Relaxed structures from a DFT study of these cases:
- the reaction In* + F* + H(Me2amd)(g) → In(Me2amd)* + HF(g) (Me2amd = N,N'-dimethylacetamidinate) at a top In atom (originally bonded to 3 O and 3 F) on fluorinated bixbyite In2O3(111), with 3.4 F per nm²
- the reaction In(Me2amd)* + 2 F* → In vacancy + InF2(Me2amd)(g) (Me2amd = N,N'-dimethylacetamidinate) at a top In atom (originally bonded to 3 O and 3 F) on fluorinated bixbyite In2O3(111), with 3.4 F per nm²
- the reaction In* + 3 F* → In vacancy + InF3(g) at a top In atom (originally bonded to 3 O and 3 F) on fluorinated bixbyite In2O3(111), with 3.4 F per nm²
- the reaction In* + 3 F* + H(Me2amd)(g) → In vacancy + InF2(Me2amd)(g) + HF(g) (Me2amd = N,N'-dimethylacetamidinate) at a top In atom (originally bonded to 3 O and 3 F) on fluorinated bixbyite In2O3(111), with 3.4 F per nm²
- a top In atom (originally bonded to 3 O and 3 F) carrying 1 Me2amd (the surface has 1 F fewer; Me2amd = N,N'-dimethylacetamidinate) on fluorinated bixbyite In2O3(111), with 3.4 F per nm²

They can include metastable forms and reference structures, such as a clean host or a free molecule. Learned potentials proposed many of the starting structures, and made any amorphous part.

A slab (C4F11H9In48N2O66), relaxed in r2SCAN+rVV10 with the first 43 atoms held:
140
Lattice="14.3236 0 0 -7.1618 12.4046 0 0 0 27.5" pbc="T T F"
F 4.151 0.143 6.001
F 12.12 3.526 6
F 5.206 8.733 6
F -0.077 6.39 6.285
F 1.662 9.144 6.285
F -1.592 9.274 6.285
O 3.451 6.006 6.653
O -3.689 6.41 6.653
O 0.23 12.391 6.653
O 8.844 3.03 6.839
O 5.36 3.228 6.839
O 7.274 6.145 6.839
O 10.521 0.148 6.889
O 2.026 3.216 6.889
O 8.93 9.039 6.889
In -1.907 5.341 7.19
In 3.485 8.084 7.189
In -1.586 11.382 7.19
In 3.672 1.929 7.34
In 7.034 1.99 7.258
In 10.812 2.217 7.339
In 9.079 5.097 7.258
In 5.366 5.315 7.258
In 6.993 8.256 7.339
In -0.003 8.269 7.433
In 1.715 5.209 7.535
In -3.512 8.311 7.535
In 1.789 11.287 7.535
In 0.351 2.24 7.654
In -5.401 10.977 7.653
In 5.042 11.591 7.654
O 1.878 0.639 7.798
O 12.827 1.309 7.797
O 6.772 10.455 7.797
O -0.246 4.362 8.107
O 3.502 10.012 8.106
O -3.265 10.432 8.107
O 5.278 0.785 8.201
O 11.001 4.179 8.202
O 5.2 7.438 8.201
O -1.668 7.31 8.318
O 1.661 7.307 8.317
O -0.001 10.191 8.318
O 7.308 2.243 9.33
O 5.438 4.942 9.33
O 8.715 5.197 9.324
O 10.567 1.838 9.549
O 3.468 2.331 9.544
O 7.446 8.228 9.536
O 1.938 4.87 9.702
O -3.92 8.292 9.694
O 1.965 11.65 9.697
O 0.29 2.014 9.844
O -5.566 11.152 9.844
O 5.267 11.655 9.848
In 2.042 0.879 10.207
In 5.408 1.285 10.212
In 12.548 1.342 10.198
In 10.506 4.038 10.212
In 5.566 7.064 10.206
In 6.887 10.194 10.17
In 0.003 4.132 10.315
In -3.577 10.342 10.299
In 3.568 10.329 10.298
In 7.154 4.13 10.367
In 8.897 6.975 10.439
In 8.756 1.205 10.46
In 3.816 4.205 10.475
In 1.785 6.911 10.463
In -2.07 7.409 10.452
In 0.278 10.491 10.462
O -0.302 6.255 10.749
O 1.883 9.01 10.765
O -1.595 9.538 10.757
O 5.196 9.043 10.935
O -1.924 3.373 10.968
O -3.286 12.392 10.965
O 6.869 0.045 11.127
O 10.845 5.93 11.101
O 3.765 6.422 11.129
O 5.594 3.04 11.383
O 8.886 3.328 11.379
O 6.996 6.031 11.368
O 7.182 10.488 12.342
O 1.623 0.991 12.404
O 12.713 0.957 12.396
O 9.024 7.452 12.444
O -3.851 10.166 12.45
O 3.562 10.656 12.446
O 9.119 0.852 12.463
O 0.28 3.963 12.492
O 3.313 4.064 12.474
O 1.484 6.959 12.824
O -1.881 7.632 12.792
O 0.373 10.208 12.813
In -0.38 6.054 12.908
In 2.102 9.073 12.947
In -1.758 9.694 12.94
In 5.35 9.385 13.097
In -3.659 12.342 13.131
In -1.677 3.067 13.152
In 7.324 0.009 13.317
In 3.542 6.053 13.316
In 10.637 6.33 13.293
In 7.181 12.349 13.29
In 10.825 0.158 13.429
In 7.291 6.274 13.449
In 8.781 9.266 13.41
In 8.964 2.946 13.458
In 1.899 2.96 13.54
In 5.237 3.159 13.465
O -2.043 5.071 13.72
O 3.785 8.132 13.749
O -1.775 11.614 13.761
O 7.056 2.109 13.882
O 8.966 5.04 13.88
O 5.493 5.227 13.862
O 3.684 1.84 14.046
O 10.893 2.238 14.03
O 6.937 8.298 14.001
F -5.277 11.261 14.326
F 5.264 11.276 14.306
F -4.129 8.097 14.633
F 1.939 11.914 14.643
F 2.471 4.815 14.744
N 0.08 2.759 15.036
H 0.247 4.852 15.039
N -0.022 0.475 15.396
C -0.034 4.062 15.726
H 7.186 10.814 15.75
C -0.059 1.688 15.872
H -1.055 4.254 16.063
C 7.083 11.736 16.312
H 0.664 4.149 16.558
H 6.124 11.687 16.831
H -6.425 11.773 17.037
C -0.26 1.926 17.342
H -1.075 2.632 17.497
H 0.637 2.373 17.775
H -0.485 1.014 17.881

A slab (C4F11H9In48N2O66), relaxed in r2SCAN+rVV10 with the first 43 atoms held:
140
Lattice="14.3236 0 0 -7.1618 12.4046 0 0 0 27.5" pbc="T T F"
F 4.151 0.143 6.001
F 12.12 3.526 6
F 5.206 8.733 6
F -0.077 6.39 6.285
F 1.662 9.144 6.285
F -1.592 9.274 6.285
O 3.451 6.006 6.653
O -3.689 6.41 6.653
O 0.23 12.391 6.653
O 8.844 3.03 6.839
O 5.36 3.228 6.839
O 7.274 6.145 6.839
O 10.521 0.148 6.889
O 2.026 3.216 6.889
O 8.93 9.039 6.889
In -1.907 5.341 7.19
In 3.485 8.084 7.189
In -1.586 11.382 7.19
In 3.672 1.929 7.34
In 7.034 1.99 7.258
In 10.812 2.217 7.339
In 9.079 5.097 7.258
In 5.366 5.315 7.258
In 6.993 8.256 7.339
In -0.003 8.269 7.433
In 1.715 5.209 7.535
In -3.512 8.311 7.535
In 1.789 11.287 7.535
In 0.351 2.24 7.654
In -5.401 10.977 7.653
In 5.042 11.591 7.654
O 1.878 0.639 7.798
O 12.827 1.309 7.797
O 6.772 10.455 7.797
O -0.246 4.362 8.107
O 3.502 10.012 8.106
O -3.265 10.432 8.107
O 5.278 0.785 8.201
O 11.001 4.179 8.202
O 5.2 7.438 8.201
O -1.668 7.31 8.318
O 1.661 7.307 8.317
O -0.001 10.191 8.318
O 7.308 2.243 9.33
O 5.438 4.942 9.33
O 8.715 5.197 9.324
O 10.567 1.838 9.549
O 3.468 2.331 9.544
O 7.446 8.228 9.536
O 1.938 4.87 9.702
O -3.92 8.292 9.694
O 1.965 11.65 9.697
O 0.289 2.014 9.844
O -5.566 11.153 9.844
O 5.267 11.655 9.848
In 2.042 0.879 10.207
In 5.408 1.285 10.212
In 12.548 1.342 10.198
In 10.506 4.038 10.212
In 5.566 7.064 10.206
In 6.887 10.194 10.17
In 0.003 4.131 10.315
In -3.577 10.342 10.299
In 3.568 10.33 10.298
In 7.154 4.13 10.366
In 8.897 6.975 10.439
In 8.756 1.205 10.46
In 3.816 4.206 10.475
In 1.785 6.911 10.463
In -2.07 7.408 10.452
In 0.278 10.491 10.462
O -0.302 6.255 10.749
O 1.883 9.01 10.765
O -1.595 9.538 10.756
O 5.196 9.044 10.935
O -1.924 3.373 10.968
O -3.286 12.392 10.965
O 6.869 0.045 11.126
O 10.845 5.93 11.101
O 3.765 6.422 11.129
O 5.594 3.04 11.383
O 8.886 3.328 11.379
O 6.996 6.031 11.368
O 7.182 10.488 12.342
O 1.623 0.991 12.404
O 12.713 0.957 12.396
O 9.024 7.452 12.444
O -3.851 10.166 12.45
O 3.562 10.656 12.446
O 9.119 0.852 12.463
O 0.28 3.964 12.492
O 3.313 4.064 12.474
O 1.484 6.959 12.824
O -1.881 7.632 12.792
O 0.373 10.208 12.813
In -0.38 6.054 12.908
In 2.102 9.073 12.947
In -1.758 9.694 12.94
In 5.35 9.385 13.097
In -3.659 12.342 13.131
In -1.677 3.066 13.153
In 7.324 0.01 13.317
In 3.542 6.053 13.316
In 10.637 6.33 13.294
In 7.181 12.349 13.29
In 10.824 0.158 13.428
In 7.291 6.274 13.449
In 8.781 9.266 13.41
In 8.965 2.946 13.458
In 1.899 2.96 13.54
In 5.237 3.159 13.465
O -2.043 5.071 13.72
O 3.785 8.132 13.749
O -1.775 11.614 13.761
O 7.056 2.109 13.882
O 8.966 5.04 13.88
O 5.492 5.227 13.862
O 3.684 1.84 14.046
O 10.892 2.238 14.03
O 6.937 8.298 14.001
F -5.276 11.261 14.326
F 5.264 11.276 14.306
F -4.13 8.097 14.633
F 1.939 11.914 14.643
F 2.47 4.815 14.744
N 0.082 2.757 15.036
H 0.24 4.851 15.037
N -0.02 0.473 15.396
C -0.033 4.06 15.727
H 7.18 10.811 15.747
C -0.051 1.686 15.873
H -1.052 4.247 16.07
C 7.087 11.733 16.311
H 0.67 4.151 16.554
H 6.133 11.689 16.838
H -6.414 11.765 17.028
C -0.241 1.923 17.344
H -1.059 2.624 17.506
H 0.657 2.379 17.768
H -0.453 1.011 17.887

A slab (C4F11H9In48N2O66), relaxed in r2SCAN+rVV10 with the first 43 atoms held:
140
Lattice="14.3236 0 0 -7.1618 12.4046 0 0 0 27.5" pbc="T T F"
F 4.151 0.143 6.001
F 12.12 3.526 6
F 5.206 8.733 6
F -0.077 6.39 6.285
F 1.662 9.144 6.285
F -1.592 9.274 6.285
O 3.451 6.006 6.653
O -3.689 6.41 6.653
O 0.23 12.391 6.653
O 8.844 3.03 6.839
O 5.36 3.228 6.839
O 7.274 6.145 6.839
O 10.521 0.148 6.889
O 2.026 3.216 6.889
O 8.93 9.039 6.889
In -1.907 5.341 7.19
In 3.485 8.084 7.189
In -1.586 11.382 7.19
In 3.672 1.929 7.34
In 7.034 1.99 7.258
In 10.812 2.217 7.339
In 9.079 5.097 7.258
In 5.366 5.315 7.258
In 6.993 8.256 7.339
In -0.003 8.269 7.433
In 1.715 5.209 7.535
In -3.512 8.311 7.535
In 1.789 11.287 7.535
In 0.351 2.24 7.654
In -5.401 10.977 7.653
In 5.042 11.591 7.654
O 1.878 0.639 7.798
O 12.827 1.309 7.797
O 6.772 10.455 7.797
O -0.246 4.362 8.107
O 3.502 10.012 8.106
O -3.265 10.432 8.107
O 5.278 0.785 8.201
O 11.001 4.179 8.202
O 5.2 7.438 8.201
O -1.668 7.31 8.318
O 1.661 7.307 8.317
O -0.001 10.191 8.318
O 7.321 2.226 9.328
O 5.454 4.944 9.319
O 8.719 5.209 9.323
O 10.56 1.838 9.543
O 3.471 2.325 9.537
O 7.437 8.238 9.553
O 1.937 4.875 9.695
O -3.91 8.292 9.7
O 1.977 11.641 9.712
O 0.294 2.021 9.835
O 5.266 11.649 9.846
O -5.572 11.13 9.851
In 2.045 0.86 10.178
In 5.422 1.273 10.21
In 12.547 1.344 10.17
In 10.486 4.046 10.198
In 5.565 7.078 10.211
In 6.876 10.199 10.217
In 0.005 4.147 10.293
In 7.156 4.123 10.343
In -3.584 10.332 10.312
In 3.585 10.355 10.344
In 3.826 4.208 10.432
In 8.898 6.984 10.447
In 8.769 1.194 10.483
In 1.783 6.927 10.462
In -2.066 7.4 10.464
In 0.277 10.491 10.469
O -0.3 6.259 10.766
O 1.907 9.036 10.792
O -1.604 9.541 10.789
O -1.926 3.405 10.892
O -3.266 12.37 10.937
O 5.183 9.045 10.972
O 6.883 0.042 11.138
O 10.853 5.92 11.116
O 3.761 6.409 11.097
O 5.602 3.035 11.366
O 8.873 3.317 11.363
O 7.003 6.021 11.357
O 1.638 0.929 12.328
O 12.674 0.991 12.334
O 3.329 4.057 12.428
O 9.073 7.494 12.427
O 7.099 10.536 12.415
O 9.146 0.818 12.487
O 0.251 3.946 12.482
O -3.9 10.22 12.52
O 3.651 10.684 12.583
O 1.473 6.965 12.79
O -1.877 7.639 12.817
O 0.385 10.207 12.844
In -0.358 6.045 12.95
In -1.727 3.114 13.023
In 2.113 9.077 12.967
In -1.765 9.698 12.969
In -3.674 12.342 13.105
In 5.344 9.35 13.172
In 7.342 0.003 13.336
In 14.292 0.049 13.329
In 3.487 6.007 13.281
In 10.649 6.356 13.308
In 1.909 2.921 13.41
In 8.928 2.966 13.436
In 5.241 3.145 13.444
In 7.289 6.228 13.429
In 8.734 9.286 13.432
In 10.856 0.211 13.541
O 3.753 8.044 13.701
O -2.014 5.079 13.756
O -1.777 11.624 13.754
O 7.05 2.108 13.878
O 10.858 2.358 13.931
O 8.972 5.053 13.869
O 5.459 5.208 13.866
O 3.678 1.836 13.998
O 6.968 8.208 13.951
F 0.226 2 14.38
F -5.548 11.384 14.407
F 2.196 4.752 14.623
F -4.159 8.134 14.654
F 1.912 11.99 14.726
N 5.483 12.303 15.093
N 5.302 9.994 15.332
H 12.265 1.959 15.397
H 4.87 7.987 15.651
C 5.572 11.145 15.852
C 12.6 1.104 15.968
C 5.303 8.815 16.203
H -0.76 1.339 16.413
H 6.314 8.531 16.501
H 11.857 0.96 16.756
H 4.694 8.995 17.091
C 6.004 11.242 17.292
H 6.698 12.063 17.442
H 6.482 10.32 17.607
H 5.144 11.414 17.944

A slab (C4F11H9In48N2O66), relaxed in r2SCAN+rVV10 with the first 43 atoms held:
140
Lattice="14.3236 0 0 -7.1618 12.4046 0 0 0 27.5" pbc="T T F"
F 4.151 0.143 6.001
F 12.12 3.526 6
F 5.206 8.733 6
F -0.077 6.39 6.285
F 1.662 9.144 6.285
F -1.592 9.274 6.285
O 3.451 6.006 6.653
O -3.689 6.41 6.653
O 0.23 12.391 6.653
O 8.844 3.03 6.839
O 5.36 3.228 6.839
O 7.274 6.145 6.839
O 10.521 0.148 6.889
O 2.026 3.216 6.889
O 8.93 9.039 6.889
In -1.907 5.341 7.19
In 3.485 8.084 7.189
In -1.586 11.382 7.19
In 3.672 1.929 7.34
In 7.034 1.99 7.258
In 10.812 2.217 7.339
In 9.079 5.097 7.258
In 5.366 5.315 7.258
In 6.993 8.256 7.339
In -0.003 8.269 7.433
In 1.715 5.209 7.535
In -3.512 8.311 7.535
In 1.789 11.287 7.535
In 0.351 2.24 7.654
In -5.401 10.977 7.653
In 5.042 11.591 7.654
O 1.878 0.639 7.798
O 12.827 1.309 7.797
O 6.772 10.455 7.797
O -0.246 4.362 8.107
O 3.502 10.012 8.106
O -3.265 10.432 8.107
O 5.278 0.785 8.201
O 11.001 4.179 8.202
O 5.2 7.438 8.201
O -1.668 7.31 8.318
O 1.661 7.307 8.317
O -0.001 10.191 8.318
O 7.308 2.235 9.325
O 5.432 4.949 9.323
O 8.716 5.203 9.32
O 3.463 2.336 9.538
O 7.439 8.226 9.544
O 10.565 1.833 9.556
O 1.934 4.881 9.704
O -3.913 8.277 9.693
O 1.977 11.643 9.718
O 0.285 2.018 9.84
O -5.563 11.136 9.836
O 5.269 11.651 9.849
In 2.038 0.866 10.18
In 5.406 1.288 10.206
In 12.547 1.332 10.216
In 10.499 4.031 10.208
In 5.559 7.072 10.207
In 6.89 10.194 10.179
In 0.001 4.143 10.307
In 7.143 4.131 10.337
In -3.57 10.331 10.288
In 3.587 10.354 10.33
In 8.899 6.972 10.44
In 8.754 1.201 10.473
In 3.813 4.213 10.46
In 1.789 6.932 10.47
In -2.064 7.39 10.464
In 0.28 10.483 10.472
O -0.287 6.257 10.783
O 1.936 9.037 10.801
O -1.595 9.524 10.753
O -1.917 3.377 10.936
O 5.185 9.051 10.948
O -3.278 12.382 10.933
O 6.862 0.045 11.117
O 10.854 5.908 11.119
O 3.762 6.429 11.13
O 8.856 3.327 11.348
O 5.584 3.048 11.369
O 6.988 6.023 11.359
O 1.615 0.959 12.336
O 7.169 10.495 12.348
O 12.665 0.923 12.415
O 9.045 7.454 12.433
O -3.861 10.173 12.44
O 9.091 0.833 12.482
O 0.257 3.952 12.502
O 3.31 4.085 12.459
O 3.688 10.695 12.605
O 1.492 6.99 12.827
O -1.881 7.625 12.804
O 0.363 10.188 12.777
In -1.767 9.683 12.939
In -0.344 6.052 12.969
In 2.116 9.109 12.988
In -1.698 3.092 13.096
In 5.372 9.375 13.107
In -3.667 12.351 13.088
In 7.272 0.02 13.312
In 3.487 6.053 13.32
In 10.652 6.333 13.311
In -7.15 12.39 13.344
In 1.883 2.926 13.441
In 8.889 3.009 13.421
In 5.207 3.176 13.448
In 7.267 6.256 13.432
In 8.775 9.282 13.362
In 10.775 0.246 13.514
O -1.803 11.607 13.745
O -1.995 5.088 13.783
O 3.786 8.131 13.77
O 7.016 2.14 13.868
O 10.822 2.431 13.862
O 8.943 5.081 13.891
O 5.443 5.241 13.874
O 6.934 8.258 13.945
O 3.658 1.848 14.005
F -5.292 11.41 14.28
F 0.077 2.001 14.407
F 2.174 4.765 14.645
F -4.159 8.155 14.627
F 1.67 11.876 14.661
N 6.241 11.426 15.156
H 7.351 9.651 15.41
N 11.49 0.268 15.557
C 7.107 10.546 15.976
C 5.483 12.236 15.958
H 9.662 1.115 16.061
H -6.298 11.02 16.319
C 10.679 1.101 16.443
H 11.052 2.126 16.487
H 6.547 10.18 16.84
C 13.15 0.229 17.321
H 14.225 0.109 17.396
H 10.646 0.676 17.448
H 12.9 1.271 17.511
H 5.522 12.036 18.108

A molecule (C4F2H9InN2), relaxed in r2SCAN+rVV10:
18
C4F2H9InN2
In 1.319 1.439 1.273
F 2.141 0.939 2.971
F 1.73 3.278 0.766
N 1.166 -0.061 -0.284
C 1.901 -0.839 -1.252
C -0.152 -0.152 -0.137
C -0.976 -1.083 -0.964
N -0.646 0.647 0.801
C -2.046 0.716 1.146
H 2.962 -0.624 -1.146
H 1.766 -1.916 -1.106
H 1.616 -0.597 -2.282
H -0.686 -2.115 -0.755
H -2.038 -0.971 -0.769
H -0.787 -0.907 -2.024
H -2.436 -0.245 1.495
H -2.171 1.432 1.956
H -2.664 1.058 0.309
